Relaxed structures from a DFT study of Bi at the coincidence interface of Cu(111) with Al-terminated α-Al2O3(0001)

They can include metastable forms and reference structures, such as a clean host or a free molecule. Learned potentials proposed many of the starting structures, and made any amorphous part.

A periodic cell (Al32BiCu94O48), relaxed in r2SCAN with the first 29 atoms held:
175
Lattice="8.8491 2.1896 0 -6.3208 6.5688 0 0 0 25.072" pbc="T T T"
O 0.329 1.472 20.946
O -5.209 5.547 20.946
O 1.09 8.306 20.946
O -2.054 2.278 20.986
O 4.766 2.576 20.965
O 2.378 3.343 20.965
O -0.176 3.919 20.971
O -2.837 4.761 20.971
O 4.236 5.027 20.965
O 1.584 5.838 20.986
O -0.777 6.645 20.971
O -3.319 7.209 20.986
Al 1.89 1.812 21.514
Al 6.335 2.918 21.514
Al -1.263 5.108 21.515
Al 3.155 6.215 21.514
Cu -2.489 2.88 23.58
Cu 0.013 2.957 23.582
Cu -3.765 5.079 23.582
Cu 1.279 5.161 23.58
Cu -2.58 7.284 23.58
Cu -0.038 7.289 23.582
Cu 2.517 2.939 23.73
Cu 5.046 2.898 23.73
Cu 3.817 5.109 23.73
Cu 1.235 0.764 23.788
Cu 7.571 2.875 23.788
Cu 2.574 7.307 23.788
Cu -1.263 5.108 23.91
Cu -1.271 2.237 0.631
Cu 2.511 4.417 0.643
Cu 5.051 4.388 0.647
Cu -3.795 6.564 0.636
Cu 1.214 6.59 0.632
Cu -0.018 0.02 0.716
Cu 1.226 2.23 0.671
Cu 3.759 2.204 0.652
Cu 6.293 2.186 0.676
Cu -2.579 4.363 0.671
Cu 0.031 4.393 0.68
Cu -1.302 6.633 0.668
Cu 3.798 6.594 0.676
Cu -0.04 1.505 2.714
Cu 2.483 1.489 2.691
Cu 5.01 1.504 2.72
Cu -1.298 3.692 2.699
Cu 1.241 3.69 2.721
Cu 3.753 3.689 2.695
Cu 6.289 3.687 2.69
Cu -5.092 5.873 2.718
Cu -2.566 5.87 2.699
Cu -0.046 5.879 2.704
Cu 2.483 5.885 2.689
Cu 5.012 5.865 2.717
Cu 1.217 8.063 2.717
Cu -2.583 2.977 4.749
Cu 1.206 0.787 4.761
Cu -0.057 2.981 4.756
Cu 2.475 2.974 4.756
Cu 4.996 2.977 4.751
Cu 7.524 2.985 4.758
Cu -3.854 5.167 4.753
Cu -1.325 5.167 4.763
Cu 1.206 5.174 4.758
Cu 3.728 5.165 4.751
Cu -2.592 7.35 4.757
Cu -0.057 7.354 4.766
Cu 2.461 7.356 4.761
Cu -1.346 2.276 6.817
Cu 1.186 2.263 6.806
Cu 3.71 2.256 6.807
Cu 6.242 2.267 6.802
Cu 8.759 2.268 6.801
Cu 4.981 4.442 6.788
Cu -2.618 4.463 6.799
Cu -0.082 4.454 6.806
Cu 2.453 4.457 6.803
Cu -3.875 6.64 6.821
Cu -1.335 6.643 6.816
Cu 1.183 6.638 6.848
Cu 3.702 6.644 6.797
Cu -0.107 1.565 8.849
Cu 4.951 1.562 8.849
Cu 3.7 3.741 8.837
Cu 1.184 3.766 8.827
Cu -5.185 5.93 8.836
Cu 4.952 5.883 8.803
Cu 2.444 1.56 8.878
Cu -1.414 3.775 8.858
Cu 6.233 3.75 8.875
Cu -0.1 5.895 8.899
Cu 2.442 5.928 8.904
Cu -2.599 5.961 8.868
Cu 1.158 8.134 8.863
Cu -3.907 5.079 10.715
Cu -0.116 3.214 10.786
Cu -0.147 7.424 10.828
Cu 4.954 3.026 10.886
Cu 2.446 3.174 10.92
Cu 7.389 3.035 10.971
Cu 1.157 5.243 11.049
Cu 3.72 5.215 10.96
Cu 2.344 7.363 10.973
Cu -2.634 3.031 11.096
Cu -1.417 5.252 11.082
Cu -2.506 7.437 11.1
Bi 1.189 0.88 11.334
Cu -0.885 2.451 12.82
Cu 3.797 3.667 12.846
Cu -3.339 5.742 12.811
Cu 0.795 6.85 12.847
Al 1.268 4.348 13.641
Al 5.688 5.444 13.673
Al -1.85 7.671 13.664
Al 2.555 8.727 13.833
O 3.381 2.26 14.349
O 0.77 2.833 14.305
O -4.203 4.468 14.322
O -0.29 7.978 14.325
O -1.069 1.163 14.374
O -1.617 3.601 14.39
O 5.202 3.939 14.361
O 2.821 4.689 14.35
O 0.22 5.527 14.364
O -2.331 6.179 14.422
O -4.721 6.886 14.375
O 2.061 7.203 14.393
Al 1.907 1.824 15.295
Al 6.318 2.894 15.316
Al -1.238 5.088 15.328
Al 3.199 6.17 15.31
Al -0.625 2.548 15.636
Al 3.8 3.628 15.635
Al -3.771 5.837 15.641
Al 0.647 6.904 15.649
O 0.527 1.473 16.542
O 7.316 1.881 16.549
O 2.295 3.177 16.546
O 4.162 5.164 16.548
O 3.57 7.551 16.548
O 2.889 0.801 16.564
O 4.953 2.559 16.552
O -0.268 4.071 16.561
O 6.721 4.264 16.559
O -2.628 4.76 16.565
O 1.806 5.844 16.562
O -0.851 6.456 16.57
Al -3.148 3.274 17.472
Al 1.276 4.367 17.475
Al -6.309 6.558 17.465
Al -1.887 7.651 17.476
Al 1.907 1.817 17.909
Al 6.327 2.913 17.917
Al -1.257 5.101 17.925
Al 3.167 6.194 17.915
O -0.968 1.033 18.76
O 3.457 2.127 18.772
O 0.86 3.009 18.763
O -1.771 3.604 18.775
O 5.284 4.106 18.772
O -4.128 4.315 18.763
O 2.656 4.697 18.772
O 0.297 5.407 18.776
O -2.298 6.296 18.777
O -4.928 6.888 18.76
O 2.123 7.387 18.761
O -0.505 7.982 18.766
Al -0.631 2.551 19.805
Al 3.796 3.646 19.815
Al -3.788 5.838 19.805
Al 0.637 6.928 19.806
Al 4.433 1.099 20.045
Al 1.268 4.368 20.044
Al 5.682 5.475 20.044
Al -6.319 6.567 20.028

A periodic cell (Al32BiCu94O48), relaxed in r2SCAN with the first 29 atoms held:
175
Lattice="8.8491 2.1896 0 -6.3208 6.5688 0 0 0 25.072" pbc="T T T"
O 0.329 1.472 20.946
O -5.209 5.547 20.946
O 1.09 8.306 20.946
O -2.054 2.278 20.986
O 4.766 2.576 20.965
O 2.378 3.343 20.965
O -0.176 3.919 20.971
O -2.837 4.761 20.971
O 4.236 5.027 20.965
O 1.584 5.838 20.986
O -0.777 6.645 20.971
O -3.319 7.209 20.986
Al 1.89 1.812 21.514
Al 6.335 2.918 21.514
Al -1.263 5.108 21.515
Al 3.155 6.215 21.514
Cu -2.489 2.88 23.58
Cu 0.013 2.957 23.582
Cu -3.765 5.079 23.582
Cu 1.279 5.161 23.58
Cu -2.58 7.284 23.58
Cu -0.038 7.289 23.582
Cu 2.517 2.939 23.73
Cu 5.046 2.898 23.73
Cu 3.817 5.109 23.73
Cu 1.235 0.764 23.788
Cu 7.571 2.875 23.788
Cu 2.574 7.307 23.788
Cu -1.263 5.108 23.91
Cu -1.293 2.185 0.639
Cu 3.738 2.151 0.646
Cu 2.49 4.367 0.646
Cu -3.818 6.51 0.635
Cu 1.195 6.536 0.631
Cu 6.276 2.133 0.673
Cu 1.205 2.18 0.675
Cu -2.597 4.31 0.66
Cu 0.006 4.339 0.68
Cu 5.029 4.336 0.655
Cu 3.774 6.542 0.681
Cu -1.324 6.584 0.68
Cu 2.49 8.73 0.719
Cu -0.082 1.408 2.723
Cu 2.442 1.391 2.69
Cu 4.97 1.409 2.726
Cu -1.341 3.594 2.701
Cu 1.2 3.591 2.723
Cu 3.713 3.587 2.698
Cu 6.25 3.585 2.699
Cu -5.133 5.775 2.724
Cu -2.607 5.771 2.697
Cu -0.085 5.782 2.703
Cu 2.447 5.786 2.695
Cu 4.974 5.768 2.719
Cu 1.18 7.964 2.722
Cu 1.144 0.643 4.769
Cu -2.641 2.829 4.756
Cu -0.117 2.839 4.758
Cu 2.414 2.83 4.759
Cu 4.94 2.834 4.766
Cu 7.467 2.834 4.774
Cu -3.913 5.025 4.756
Cu -1.381 5.026 4.758
Cu 1.149 5.033 4.756
Cu 3.678 5.016 4.758
Cu -2.656 7.206 4.753
Cu -0.119 7.211 4.771
Cu 2.406 7.207 4.769
Cu -1.414 2.073 6.822
Cu 1.109 2.078 6.812
Cu 3.632 2.069 6.805
Cu 6.168 2.079 6.832
Cu -2.699 4.277 6.784
Cu -0.152 4.274 6.799
Cu 2.38 4.274 6.805
Cu 4.917 4.252 6.822
Cu 3.632 6.448 6.806
Cu -3.958 6.453 6.831
Cu -1.426 6.457 6.812
Cu 1.098 6.455 6.846
Cu 2.369 8.63 6.822
Cu 4.855 1.327 8.848
Cu 1.084 3.539 8.835
Cu 3.609 3.5 8.839
Cu -1.512 3.555 8.795
Cu 4.875 5.676 8.832
Cu -0.171 1.275 8.855
Cu 2.331 1.303 8.885
Cu 6.176 3.522 8.941
Cu -5.256 5.682 8.885
Cu -2.713 5.711 8.872
Cu -0.214 5.674 8.887
Cu 2.324 5.712 8.885
Cu 1.068 7.905 8.904
Cu -0.365 2.812 10.674
Cu -4.004 4.862 10.829
Cu 3.603 4.997 10.846
Cu -0.289 7.146 10.847
Cu 4.922 2.71 10.915
Cu -2.689 7.056 10.998
Cu 2.29 7.123 10.975
Cu 0.993 0.387 11.112
Cu 7.413 2.734 11.123
Cu -1.552 4.907 11.066
Cu 0.953 5.059 11.066
Cu 6.052 4.909 11.16
Bi 2.193 2.722 11.329
Cu -0.912 2.373 12.82
Cu 0.794 6.847 12.85
Cu 4.047 3.784 12.867
Cu -3.75 5.952 12.853
Al -6.292 6.57 13.648
Al -3.125 3.34 13.682
Al 1.273 4.4 13.746
Al -1.843 7.665 13.651
O 3.412 2.287 14.331
O 0.792 2.86 14.321
O -4.207 4.502 14.341
O 2.861 4.725 14.337
O -0.296 8.013 14.323
O -1.029 1.165 14.392
O -1.571 3.632 14.37
O 5.251 4.018 14.414
O 0.217 5.58 14.396
O -2.355 6.171 14.363
O -4.749 6.917 14.363
O 2.071 7.258 14.367
Al 1.928 1.845 15.289
Al 6.347 2.918 15.321
Al -1.25 5.122 15.326
Al 3.193 6.215 15.307
Al -0.605 2.563 15.635
Al 3.821 3.659 15.641
Al -3.776 5.857 15.641
Al 0.652 6.945 15.646
O 2.9 0.82 16.549
O 2.309 3.201 16.538
O 0.547 1.495 16.55
O 7.319 1.901 16.56
O 4.965 2.583 16.555
O -0.263 4.095 16.559
O 6.74 4.287 16.566
O -2.626 4.779 16.557
O 4.162 5.193 16.556
O 1.807 5.867 16.552
O -0.854 6.482 16.563
O 3.573 7.574 16.553
Al 0.018 0.009 17.463
Al 4.438 1.102 17.474
Al -3.142 3.289 17.472
Al 1.281 4.386 17.472
Al 1.908 1.83 17.907
Al 6.332 2.925 17.92
Al -1.252 5.115 17.922
Al 3.174 6.208 17.914
O -0.964 1.043 18.763
O 3.458 2.136 18.768
O 0.863 3.022 18.761
O -1.768 3.617 18.775
O 5.287 4.116 18.772
O -4.123 4.325 18.765
O 2.658 4.709 18.77
O 0.3 5.418 18.773
O -2.297 6.306 18.773
O -4.922 6.899 18.761
O 2.125 7.397 18.761
O -0.503 7.993 18.768
Al -0.63 2.556 19.805
Al 3.797 3.65 19.814
Al -3.786 5.843 19.805
Al 0.639 6.932 19.806
Al 0.003 0 20.027
Al 4.434 1.101 20.044
Al 1.269 4.371 20.043
Al 5.683 5.478 20.044

A periodic cell (Al32BiCu94O48), relaxed in r2SCAN with the first 29 atoms held:
175
Lattice="8.8491 2.1896 0 -6.3208 6.5688 0 0 0 25.072" pbc="T T T"
O 0.329 1.472 20.946
O -5.209 5.547 20.946
O 1.09 8.306 20.946
O -2.054 2.278 20.986
O 4.766 2.576 20.965
O 2.378 3.343 20.965
O -0.176 3.919 20.971
O -2.837 4.761 20.971
O 4.236 5.027 20.965
O 1.584 5.838 20.986
O -0.777 6.645 20.971
O -3.319 7.209 20.986
Al 1.89 1.812 21.514
Al 6.335 2.918 21.514
Al -1.263 5.108 21.515
Al 3.155 6.215 21.514
Cu -2.489 2.88 23.58
Cu 0.013 2.957 23.582
Cu -3.765 5.079 23.582
Cu 1.279 5.161 23.58
Cu -2.58 7.284 23.58
Cu -0.038 7.289 23.582
Cu 2.517 2.939 23.73
Cu 5.046 2.898 23.73
Cu 3.817 5.109 23.73
Cu 1.235 0.764 23.788
Cu 7.571 2.875 23.788
Cu 2.574 7.307 23.788
Cu -1.263 5.108 23.91
Cu -1.222 2.228 0.629
Cu 3.802 2.196 0.647
Cu 2.56 4.406 0.65
Cu 5.099 4.382 0.642
Cu -3.747 6.557 0.63
Cu 1.262 6.578 0.636
Cu 0.026 0.012 0.715
Cu 1.273 2.22 0.674
Cu 6.34 2.177 0.676
Cu -2.532 4.351 0.678
Cu 0.077 4.384 0.665
Cu -1.254 6.627 0.666
Cu 3.845 6.589 0.672
Cu 0.05 1.489 2.716
Cu 2.574 1.477 2.688
Cu 5.098 1.489 2.714
Cu -1.207 3.675 2.694
Cu 1.329 3.674 2.715
Cu 3.847 3.672 2.693
Cu 6.38 3.671 2.688
Cu 5.101 5.849 2.72
Cu -5 5.861 2.714
Cu -2.478 5.854 2.694
Cu 0.043 5.859 2.691
Cu 2.576 5.869 2.695
Cu 1.31 8.045 2.716
Cu -2.45 2.95 4.746
Cu -1.196 5.143 4.747
Cu -2.462 7.331 4.746
Cu 0.074 7.324 4.747
Cu 1.345 0.77 4.757
Cu 0.075 2.955 4.751
Cu 2.609 2.958 4.753
Cu 5.13 2.952 4.75
Cu 7.661 2.954 4.755
Cu -3.721 5.146 4.757
Cu 1.336 5.15 4.75
Cu 3.864 5.139 4.759
Cu 2.605 7.335 4.763
Cu 0.113 0.053 6.799
Cu -1.165 2.231 6.808
Cu 1.363 2.243 6.803
Cu 3.876 2.232 6.806
Cu 6.424 2.227 6.786
Cu -2.44 4.418 6.79
Cu 0.083 4.423 6.787
Cu 2.621 4.44 6.812
Cu 5.159 4.404 6.795
Cu -3.697 6.614 6.826
Cu -1.168 6.617 6.787
Cu 1.372 6.614 6.817
Cu 3.885 6.608 6.819
Cu 5.175 1.547 8.81
Cu -1.171 3.701 8.848
Cu 1.374 3.74 8.826
Cu 3.898 3.724 8.835
Cu 5.18 5.837 8.818
Cu -2.377 5.88 8.822
Cu 0.134 5.871 8.821
Cu 1.432 8.117 8.823
Cu 0.127 1.513 8.859
Cu 2.607 1.523 8.885
Cu 6.467 3.69 8.873
Cu -4.953 5.881 8.878
Cu 2.65 5.92 8.947
Cu 0.219 7.401 10.711
Cu 0.183 3.007 10.809
Cu -3.64 5.023 10.757
Cu 2.596 3.107 10.877
Cu 5.227 3.11 10.906
Cu 1.257 0.78 11.035
Cu -2.363 2.983 11.033
Cu 7.713 2.988 11.02
Cu -1.016 5.087 10.951
Cu 3.954 5.204 10.976
Cu 1.424 5.189 11.062
Cu 2.664 7.391 11.157
Bi -2.403 7.369 11.265
Cu -0.772 2.464 12.833
Cu 3.817 3.693 12.84
Cu -4.162 5.819 12.831
Cu 0.807 6.771 12.833
Al 1.247 4.351 13.644
Al 5.671 5.457 13.636
Al 8.796 2.182 13.658
Al -1.906 7.634 13.955
O 0.74 2.843 14.315
O -4.25 4.438 14.333
O -1.089 1.167 14.375
O 3.316 2.287 14.371
O -1.639 3.595 14.363
O 5.178 3.951 14.354
O 2.787 4.694 14.364
O 0.185 5.533 14.359
O -2.427 6.09 14.389
O -4.817 6.886 14.389
O 2.031 7.243 14.392
O -0.303 7.987 14.35
Al 1.852 1.823 15.31
Al 6.305 2.916 15.319
Al -1.278 5.077 15.315
Al 3.148 6.184 15.31
Al -0.655 2.545 15.634
Al 3.765 3.648 15.644
Al -3.809 5.818 15.646
Al 0.631 6.92 15.648
O 2.868 0.797 16.548
O 4.923 2.563 16.543
O -0.885 6.464 16.548
O 0.501 1.481 16.555
O 7.288 1.89 16.565
O 2.266 3.178 16.558
O -0.295 4.075 16.555
O 6.696 4.27 16.56
O -2.653 4.753 16.569
O 4.132 5.172 16.556
O 1.775 5.851 16.564
O 3.544 7.549 16.56
Al 1.25 4.372 17.476
Al 5.677 5.463 17.477
Al -1.909 7.654 17.48
Al 2.52 8.75 17.466
Al 1.888 1.823 17.916
Al 6.316 2.911 17.92
Al -1.276 5.099 17.919
Al 3.153 6.196 17.919
O -0.98 1.035 18.765
O 3.444 2.126 18.771
O 0.845 3.014 18.767
O -1.783 3.603 18.775
O 5.272 4.104 18.771
O -4.14 4.315 18.768
O 2.642 4.698 18.773
O 0.28 5.41 18.771
O -2.311 6.297 18.773
O -4.937 6.889 18.759
O 2.111 7.389 18.765
O -0.519 7.981 18.764
Al -0.637 2.552 19.808
Al 3.79 3.647 19.816
Al -3.793 5.838 19.807
Al 0.632 6.928 19.807
Al 4.431 1.099 20.046
Al 1.264 4.368 20.045
Al 5.68 5.475 20.046
Al 2.528 8.757 20.029

A periodic cell (Al32BiCu94O48), relaxed in r2SCAN with the first 29 atoms held:
175
Lattice="8.8491 2.1896 0 -6.3208 6.5688 0 0 0 25.072" pbc="T T T"
O 0.329 1.472 20.946
O -5.209 5.547 20.946
O 1.09 8.306 20.946
O -2.054 2.278 20.986
O 4.766 2.576 20.965
O 2.378 3.343 20.965
O -0.176 3.919 20.971
O -2.837 4.761 20.971
O 4.236 5.027 20.965
O 1.584 5.838 20.986
O -0.777 6.645 20.971
O -3.319 7.209 20.986
Al 1.89 1.812 21.514
Al 6.335 2.918 21.514
Al -1.263 5.108 21.515
Al 3.155 6.215 21.514
Cu -2.489 2.88 23.58
Cu 0.013 2.957 23.582
Cu -3.765 5.079 23.582
Cu 1.279 5.161 23.58
Cu -2.58 7.284 23.58
Cu -0.038 7.289 23.582
Cu 2.517 2.939 23.73
Cu 5.046 2.898 23.73
Cu 3.817 5.109 23.73
Cu 1.235 0.764 23.788
Cu 7.571 2.875 23.788
Cu 2.574 7.307 23.788
Cu -1.263 5.108 23.91
Cu -1.248 2.212 0.623
Cu 3.775 2.179 0.637
Cu 2.532 4.394 0.638
Cu 5.072 4.364 0.638
Cu -3.777 6.538 0.623
Cu 1.234 6.564 0.623
Cu 1.246 2.204 0.665
Cu 6.315 2.159 0.665
Cu -2.558 4.333 0.66
Cu 0.051 4.369 0.661
Cu -1.285 6.612 0.661
Cu 3.818 6.572 0.666
Cu 2.529 8.754 0.713
Cu 2.518 1.441 2.673
Cu -0.003 1.457 2.708
Cu 5.043 1.462 2.697
Cu -1.258 3.643 2.676
Cu 1.277 3.643 2.697
Cu 3.791 3.64 2.675
Cu 6.331 3.637 2.673
Cu -5.052 5.827 2.709
Cu -2.531 5.821 2.676
Cu -0.009 5.835 2.676
Cu 2.523 5.841 2.673
Cu 5.051 5.815 2.698
Cu 1.257 8.015 2.707
Cu 1.26 0.713 4.75
Cu -2.519 2.902 4.72
Cu 0 2.912 4.731
Cu 2.525 2.906 4.723
Cu 5.052 2.91 4.724
Cu 7.585 2.909 4.749
Cu -3.795 5.09 4.731
Cu -1.268 5.097 4.716
Cu 1.258 5.111 4.72
Cu 3.786 5.096 4.723
Cu -2.545 7.278 4.719
Cu -0.012 7.289 4.731
Cu 2.52 7.29 4.749
Cu -1.248 2.183 6.795
Cu 1.262 2.169 6.775
Cu 3.774 2.166 6.752
Cu 6.313 2.183 6.774
Cu -2.523 4.364 6.754
Cu -0.013 4.373 6.754
Cu 2.52 4.375 6.753
Cu 5.06 4.359 6.753
Cu -3.805 6.527 6.795
Cu -1.28 6.542 6.752
Cu 1.234 6.571 6.79
Cu 3.778 6.551 6.772
Cu 2.521 8.742 6.816
Cu 5.028 1.397 8.746
Cu 5.092 5.824 8.747
Cu 2.519 1.371 8.813
Cu 3.784 3.628 8.771
Cu -1.296 3.659 8.838
Cu 1.234 3.666 8.752
Cu 6.371 3.667 8.817
Cu -2.502 5.823 8.841
Cu -0.025 5.783 8.836
Cu 2.454 5.856 8.803
Cu 0.03 1.428 8.873
Cu -5.093 5.789 8.875
Cu 1.24 8.05 8.876
Cu 3.794 5.294 10.642
Cu 2.34 2.814 10.662
Cu 5.213 2.768 10.655
Cu -0.033 2.962 10.765
Cu -3.733 5.074 10.775
Cu -0.056 7.212 10.77
Cu -1.277 5.08 11.048
Cu 2.488 7.324 11.045
Cu 1.231 0.66 11.052
Cu -2.567 2.886 11.066
Cu 7.629 2.901 11.059
Cu 1.274 5.07 11.07
Cu -2.532 7.3 11.062
Bi 3.799 3.65 12.543
Cu -0.84 2.425 12.826
Cu -3.794 6.07 12.829
Cu 0.844 6.815 12.827
Al -6.319 6.567 13.636
Al -3.117 3.351 13.699
Al 1.187 4.378 13.7
Al -1.856 7.592 13.697
O 0.774 2.836 14.325
O -4.247 4.479 14.326
O -0.315 8.006 14.325
O -1.062 1.163 14.377
O 3.411 2.241 14.409
O -1.575 3.623 14.394
O 5.205 4.02 14.412
O 2.768 4.684 14.41
O 0.181 5.578 14.395
O -2.391 6.122 14.395
O -4.778 6.905 14.376
O 2.053 7.254 14.375
Al 1.893 1.825 15.315
Al 6.323 2.912 15.317
Al 3.166 6.205 15.316
Al -1.262 5.108 15.353
Al -0.625 2.549 15.644
Al -3.797 5.835 15.645
Al 0.635 6.939 15.644
Al 3.794 3.648 15.688
O 2.878 0.801 16.563
O 0.523 1.484 16.559
O 7.303 1.897 16.559
O 4.951 2.574 16.566
O 2.286 3.182 16.566
O -0.277 4.083 16.571
O 6.718 4.279 16.564
O -2.643 4.766 16.571
O 4.145 5.187 16.566
O 1.786 5.864 16.563
O -0.868 6.474 16.571
O 3.555 7.563 16.559
Al -3.156 3.281 17.483
Al 1.265 4.382 17.482
Al -6.319 6.568 17.469
Al -1.898 7.66 17.482
Al 1.896 1.824 17.922
Al 6.323 2.917 17.923
Al -1.263 5.108 17.935
Al 3.163 6.204 17.923
O -0.973 1.039 18.765
O 3.451 2.13 18.774
O 0.853 3.017 18.77
O -1.776 3.609 18.779
O 5.28 4.111 18.774
O -4.132 4.321 18.77
O 2.65 4.704 18.774
O 0.291 5.414 18.779
O -2.305 6.301 18.779
O -4.932 6.892 18.765
O 2.116 7.394 18.765
O -0.51 7.986 18.77
Al -0.634 2.553 19.81
Al 3.794 3.648 19.818
Al -3.791 5.84 19.81
Al 0.635 6.931 19.81
Al 4.433 1.1 20.048
Al 1.267 4.369 20.048
Al 5.681 5.476 20.048
Al -6.32 6.568 20.031

A slab (Al32BiCu95O48), relaxed in r2SCAN with the first 29 atoms held:
176
Lattice="8.8491 2.1896 0 -6.3208 6.5688 0 0 0 36.88" pbc="T T F"
O 0.33 1.472 13.375
O -2.054 2.278 13.415
O 4.767 2.576 13.393
O 2.378 3.343 13.393
O -0.175 3.919 13.4
O -2.837 4.761 13.4
O 4.237 5.027 13.393
O -5.208 5.547 13.375
O 1.584 5.838 13.415
O -0.777 6.645 13.4
O -3.318 7.209 13.415
O 1.09 8.306 13.375
Al 1.89 1.812 13.943
Al 6.336 2.918 13.943
Al -1.263 5.108 13.944
Al 3.155 6.215 13.943
Cu -2.489 2.88 16.008
Cu 0.013 2.957 16.011
Cu -3.764 5.079 16.011
Cu 1.28 5.161 16.008
Cu -2.579 7.284 16.008
Cu -0.038 7.289 16.011
Cu 1.235 0.764 16.216
Cu 2.517 2.939 16.158
Cu 5.047 2.898 16.158
Cu 7.571 2.875 16.216
Cu 3.818 5.109 16.158
Cu 2.575 7.307 16.216
Cu -1.263 5.108 16.338
Al -3.159 3.283 6.499
Al 1.266 4.379 6.499
Al -6.319 6.568 6.5
Al -1.895 7.663 6.499
O -1.109 1.205 6.765
O 3.316 2.299 6.766
O 0.777 2.816 6.766
O -1.56 3.643 6.767
O 5.201 3.909 6.765
O -4.268 4.488 6.766
O 2.864 4.737 6.766
O 0.155 5.583 6.767
O -2.383 6.099 6.767
O -4.72 6.927 6.765
O 2.041 7.194 6.765
O -0.297 8.021 6.766
Al 1.898 1.824 7.717
Al 6.322 2.919 7.717
Al -1.263 5.108 7.719
Al 3.162 6.203 7.717
Al -0.631 2.554 7.953
Al 3.794 3.649 7.954
Al -3.791 5.838 7.953
Al 0.633 6.933 7.954
O 2.886 0.793 8.973
O 0.511 1.485 8.971
O 7.309 1.888 8.971
O 4.935 2.58 8.974
O 2.298 3.195 8.974
O -0.277 4.077 8.975
O 6.721 4.29 8.973
O -2.649 4.77 8.975
O 4.149 5.171 8.974
O 1.775 5.863 8.973
O -0.862 6.478 8.975
O 3.561 7.573 8.971
Al -3.159 3.284 9.878
Al 1.265 4.378 9.878
Al -6.319 6.568 9.872
Al -1.894 7.663 9.878
Al 1.899 1.825 10.302
Al 6.32 2.919 10.302
Al -1.263 5.108 10.305
Al 3.162 6.201 10.302
O -0.982 1.035 11.193
O 3.445 2.126 11.203
O 0.86 3.013 11.195
O -1.775 3.619 11.204
O 5.287 4.108 11.203
O -4.139 4.317 11.195
O 2.65 4.712 11.203
O 0.284 5.409 11.204
O -2.296 6.297 11.204
O -4.931 6.902 11.193
O 2.124 7.388 11.193
O -0.51 7.995 11.195
Al -0.633 2.554 12.204
Al 3.794 3.649 12.213
Al -3.79 5.84 12.204
Al 0.634 6.931 12.204
Al -6.319 6.568 12.437
Al 4.433 1.099 12.451
Al 1.266 4.37 12.451
Al 5.682 5.477 12.451
Cu -1.25 2.212 18.144
Cu -3.775 6.539 18.143
Cu 1.235 6.562 18.143
Cu 1.248 2.202 18.182
Cu 3.778 2.177 18.157
Cu 6.316 2.162 18.183
Cu -2.557 4.336 18.186
Cu 0.047 4.369 18.186
Cu 2.531 4.392 18.157
Cu 5.071 4.363 18.158
Cu -1.281 6.607 18.187
Cu 3.815 6.571 18.183
Cu 2.529 8.755 18.237
Cu 2.523 1.439 20.213
Cu -0.002 1.46 20.246
Cu 5.048 1.461 20.241
Cu -1.26 3.647 20.227
Cu 1.277 3.636 20.242
Cu 3.79 3.638 20.213
Cu 6.329 3.639 20.213
Cu -5.048 5.822 20.245
Cu -2.526 5.818 20.226
Cu -0.012 5.828 20.228
Cu 2.52 5.835 20.213
Cu 5.046 5.816 20.241
Cu 1.253 8.011 20.244
Cu 1.263 0.716 22.295
Cu -2.53 2.91 22.285
Cu -0.004 2.917 22.302
Cu 2.532 2.9 22.289
Cu 5.051 2.916 22.289
Cu 7.578 2.91 22.295
Cu -3.79 5.088 22.303
Cu -1.27 5.095 22.321
Cu 1.252 5.096 22.285
Cu 3.778 5.09 22.288
Cu -2.531 7.277 22.285
Cu -0.015 7.281 22.301
Cu 2.52 7.281 22.294
Cu 1.259 2.177 24.348
Cu 3.793 2.163 24.345
Cu 6.305 2.175 24.347
Cu 2.506 4.358 24.345
Cu 5.049 4.375 24.346
Cu 3.784 6.545 24.347
Cu 2.519 8.741 24.344
Cu -1.273 2.182 24.357
Cu -2.535 4.361 24.394
Cu -0.01 4.365 24.394
Cu -3.795 6.547 24.357
Cu -1.277 6.549 24.393
Cu 1.247 6.547 24.357
Cu -0.005 1.442 26.395
Cu 2.524 1.436 26.405
Cu 5.047 1.43 26.437
Cu 1.246 3.627 26.437
Cu 3.78 3.625 26.364
Cu 6.306 3.632 26.405
Cu -5.067 5.806 26.394
Cu 2.512 5.808 26.403
Cu 5.049 5.819 26.439
Cu 1.244 8.007 26.394
Cu -1.278 3.614 26.471
Cu -2.549 5.822 26.47
Cu -0.001 5.819 26.469
Cu 1.256 0.688 28.421
Cu 2.503 2.917 28.425
Cu 5.027 2.868 28.423
Cu 7.582 2.901 28.421
Cu 3.807 5.079 28.424
Cu 2.504 7.273 28.421
Cu -0.006 2.897 28.517
Cu -3.803 5.072 28.516
Cu -1.277 5.081 28.498
Cu -0.02 7.275 28.518
Cu -2.539 2.878 28.555
Cu 1.259 5.089 28.55
Cu -2.553 7.275 28.553
Cu 2.212 1.619 30.391
Cu 6.297 3.259 30.39
Cu 3.78 3.62 30.357
Cu 2.813 5.97 30.389
Bi 2.519 8.724 30.815
